Relaxed crystal structures

KAg3TiS4 (P-43m), relaxed in r2SCAN+rVV10:
{"group": "P-43m", "cell": {"a": 6.12}, "sites": [["K", "1a", 0, 0, 0], ["Ag", "3c", 0, 0.5, 0.5], ["Ti", "1b", 0.5, 0.5, 0.5], ["S", "4e", 0.2838, 0.2838, 0.2838]]}

Cu4TiS4 (I-42m), relaxed in r2SCAN+rVV10:
{"group": "I-42m", "cell": {"a": 5.392, "c": 10.494}, "sites": [["Ti", "2a", 0, 0, 0], ["Cu", "4c", 0, 0.5, 0], ["Cu", "4e", 0, 0, 0.259], ["S", "8i", 0.2448, 0.2448, 0.1258]]}

Rb2Cu2TiS4 (P42/mcm), relaxed in r2SCAN+rVV10:
{"group": "P4_2/mcm", "cell": {"a": 5.553, "c": 13.147}, "sites": [["Ti", "2b", 0, 0, 0.25], ["Cu", "4e", 0, 0.5, 0.25], ["Rb", "4j", 0.2616, 0.2616, 0.5], ["S", "8o", 0.2399, 0.2399, 0.1534]]}

Cu2BeTiS4 (P-42m), relaxed in r2SCAN+rVV10:
{"group": "P-42m", "cell": {"a": 5.351, "c": 4.74}, "sites": [["Ti", "1a", 0, 0, 0], ["Cu", "2e", 0.5, 0, 0], ["Be", "1b", 0.5, 0.5, 0.5], ["S", "4n", 0.2555, 0.2555, 0.2661]]}

Cu4TiS4 (P-43m), relaxed in r2SCAN+rVV10:
{"group": "P-43m", "cell": {"a": 5.344}, "sites": [["Cu", "1a", 0, 0, 0], ["Cu", "3c", 0, 0.5, 0.5], ["Ti", "1b", 0.5, 0.5, 0.5], ["S", "4e", 0.2514, 0.2514, 0.2514]]}

AgCu3TiS4 (P-43m), relaxed in r2SCAN+rVV10:
{"group": "P-43m", "cell": {"a": 5.496}, "sites": [["Ag", "1a", 0, 0, 0], ["Cu", "3c", 0, 0.5, 0.5], ["Ti", "1b", 0.5, 0.5, 0.5], ["S", "4e", 0.2624, 0.2624, 0.2624]]}

Na2TiS3 (C2/m), relaxed in r2SCAN+rVV10:
{"group": "C2/m", "cell": {"a": 6.405, "b": 11.123, "c": 6.819, "beta": 108.66}, "sites": [["Ti", "4g", 0, 0.1696, 0], ["Na", "2b", 0, 0.5, 0], ["Na", "2c", 0, 0, 0.5], ["Na", "4h", 0, 0.3457, 0.5], ["S", "4i", 0.2027, 0, 0.212], ["S", "8j", 0.2575, 0.3148, 0.2151]]}

Cu4TiS4 (R3m), no spin, relaxed in r2SCAN+rVV10:
{"group": "R3m", "cell": {"a": 7.555, "c": 9.598}, "sites": [["Ti", "3a", 0, 0, 0.5], ["Cu", "9b", 0.5017, 0.4983, 0.0017], ["Cu", "3a", 0, 0, 0.8613], ["S", "3a", 0, 0, 0.2655], ["S", "9b", 0.8318, 0.1682, 0.9148]]}

Cu4TiS4 (I-42m), relaxed in r2SCAN+rVV10:
{"group": "I-42m", "cell": {"a": 5.365, "c": 21.202}, "sites": [["Ti", "4e", 0, 0, 0.1255], ["Cu", "2a", 0, 0, 0], ["Cu", "2b", 0, 0, 0.5], ["Cu", "4e", 0, 0, 0.254], ["Cu", "8h", 0, 0.5, 0.1256], ["S", "8i", 0.2486, 0.2486, 0.0632], ["S", "8i", 0.2451, 0.2451, 0.8118]]}
